Relaxed crystal structures

KTiO2 (R-3m), relaxed in r2SCAN+rVV10:
{"group": "R-3m", "cell": {"a": 3.089, "c": 18.033}, "sites": [["K", "3a", 0, 0, 0], ["Ti", "3b", 0, 0, 0.5], ["O", "6c", 0, 0, 0.2256]]}

KTiO2 (R-3m), relaxed in PBEsol:
{"group": "R-3m", "cell": {"a": 3.023, "c": 18.232}, "sites": [["K", "3a", 0, 0, 0], ["Ti", "3b", 0, 0, 0.5], ["O", "6c", 0, 0, 0.2274]]}

CaTi2O4 (C2/m), relaxed in r2SCAN+rVV10:
{"group": "C2/m", "cell": {"a": 11.027, "b": 3.034, "c": 5.089, "beta": 98.43}, "sites": [["Ca", "2a", 0, 0, 0], ["Ti", "4i", 0.2444, 0, 0.7332], ["O", "4i", 0.1497, 0, 0.3676], ["O", "4i", 0.3542, 0, 0.1121]]}

BaTi3O6 (C2/m), relaxed in r2SCAN+rVV10:
{"group": "C2/m", "cell": {"a": 5.147, "b": 8.867, "c": 6.464, "beta": 103.69}, "sites": [["Ba", "2a", 0, 0, 0], ["Ti", "2d", 0, 0.5, 0.5], ["Ti", "4h", 0, 0.1768, 0.5], ["O", "4i", 0.7834, 0, 0.3396], ["O", "8j", 0.2774, 0.1671, 0.3247]]}

Ti2O2N (P-3m1), relaxed in r2SCAN+rVV10:
{"group": "P-3m1", "cell": {"a": 2.995, "c": 6.729}, "sites": [["N", "1a", 0, 0, 0], ["Ti", "2d", "1/3", "2/3", 0.1876], ["O", "2d", "1/3", "2/3", 0.6773]]}

TlTi2O4 (Immm), relaxed in r2SCAN+rVV10:
{"group": "Immm", "cell": {"a": 3.731, "b": 3.002, "c": 17.86}, "sites": [["Tl", "2a", 0, 0, 0], ["Ti", "4j", 0.5, 0, 0.1897], ["O", "4i", 0, 0, 0.3714], ["O", "4i", 0, 0, 0.2231]]}

HgTiO2 (Pmmn), relaxed in r2SCAN+rVV10:
{"group": "Pmmn", "origin": 2, "cell": {"a": 3.69, "b": 3.012, "c": 11.463}, "sites": [["Ti", "2a", 0.25, 0.25, 0.0968], ["O", "2b", 0.25, 0.75, 0.1867], ["O", "2b", 0.25, 0.75, 0.9574], ["Hg", "2b", 0.25, 0.75, 0.6054]]}

TiOF (P21/c), relaxed in r2SCAN+rVV10:
{"group": "P2_1/c", "cell": {"a": 6.055, "b": 4.755, "c": 5.619, "beta": 122.5}, "sites": [["Ti", "4e", 0.2168, 0.0138, 0.9885], ["O", "4e", 0.1068, 0.204, 0.2092], ["F", "4e", 0.4018, 0.6922, 0.3009]]}

TiOF (P21/c), no spin, relaxed in r2SCAN+rVV10:
{"group": "P2_1/c", "cell": {"a": 5.962, "b": 4.7, "c": 5.627, "beta": 122.25}, "sites": [["Ti", "4e", 0.2083, 0.0029, 0.9864], ["O", "4e", 0.1227, 0.2223, 0.2129], ["F", "4e", 0.4038, 0.7015, 0.2949]]}

Ti3O4F2 (P4/mmm), relaxed in r2SCAN+rVV10:
{"group": "P4/mmm", "cell": {"a": 2.861, "c": 11.529}, "sites": [["Ti", "1a", 0, 0, 0], ["Ti", "2g", 0, 0, 0.3444], ["O", "1c", 0.5, 0.5, 0], ["O", "2h", 0.5, 0.5, 0.3305], ["O", "1b", 0, 0, 0.5], ["F", "2g", 0, 0, 0.1657]]}

Ti2O3F (P4/mmm), relaxed in PBEsol:
{"group": "P4/mmm", "cell": {"a": 2.864, "c": 7.587}, "sites": [["Ti", "2g", 0, 0, 0.2628], ["O", "2h", 0.5, 0.5, 0.2472], ["O", "1b", 0, 0, 0.5], ["F", "1a", 0, 0, 0]]}

Ti3O4F2 (P4/mmm), relaxed in PBEsol:
{"group": "P4/mmm", "cell": {"a": 2.855, "c": 11.538}, "sites": [["Ti", "1a", 0, 0, 0], ["Ti", "2g", 0, 0, 0.3445], ["O", "1c", 0.5, 0.5, 0], ["O", "2h", 0.5, 0.5, 0.3311], ["O", "1b", 0, 0, 0.5], ["F", "2g", 0, 0, 0.1653]]}

Ti3O5F (P4/mmm), relaxed in PBEsol:
{"group": "P4/mmm", "cell": {"a": 2.875, "c": 11.279}, "sites": [["F", "1a", 0, 0, 0], ["Ti", "2g", 0, 0, 0.1778], ["O", "2h", 0.5, 0.5, 0.1647], ["O", "2g", 0, 0, 0.3329], ["Ti", "1b", 0, 0, 0.5], ["O", "1d", 0.5, 0.5, 0.5]]}

Ti3O5F (P4/mmm), relaxed in r2SCAN+rVV10:
{"group": "P4/mmm", "cell": {"a": 2.881, "c": 11.273}, "sites": [["Ti", "1a", 0, 0, 0], ["Ti", "2g", 0, 0, 0.3222], ["O", "1c", 0.5, 0.5, 0], ["O", "2g", 0, 0, 0.1672], ["O", "2h", 0.5, 0.5, 0.3358], ["F", "1b", 0, 0, 0.5]]}

Ti2O3F (P4/mmm), relaxed in r2SCAN+rVV10:
{"group": "P4/mmm", "cell": {"a": 2.869, "c": 7.584}, "sites": [["Ti", "2g", 0, 0, 0.2627], ["O", "2h", 0.5, 0.5, 0.2461], ["O", "1b", 0, 0, 0.5], ["F", "1a", 0, 0, 0]]}

Ti2O3F (Pnnm), relaxed in r2SCAN+rVV10:
{"group": "Pnnm", "cell": {"a": 4.741, "b": 9.045, "c": 2.911}, "sites": [["Ti", "4g", 0.3361, 0.6309, 0], ["O", "4g", 0.3532, 0.2407, 0], ["O", "2a", 0, 0, 0], ["F", "2c", 0, 0.5, 0]]}

Ti2O3F (Amm2), relaxed in r2SCAN+rVV10:
{"group": "Amm2", "cell": {"a": 2.952, "b": 6.451, "c": 6.819}, "sites": [["Ti", "2a", 0, 0, 0.98], ["Ti", "2b", 0.5, 0, 0.5173], ["F", "2a", 0, 0, 0.3006], ["O", "2a", 0, 0, 0.7044], ["O", "4e", 0.5, 0.3016, 0.5013]]}

Ti2O3F (C2/m), relaxed in r2SCAN+rVV10:
{"group": "C2/m", "cell": {"a": 9.624, "b": 2.938, "c": 4.844, "beta": 101.58}, "sites": [["Ti", "4i", 0.6213, 0, 0.8799], ["O", "4i", 0.2409, 0, 0.781], ["O", "2a", 0, 0, 0], ["F", "2d", 0, 0.5, 0.5]]}
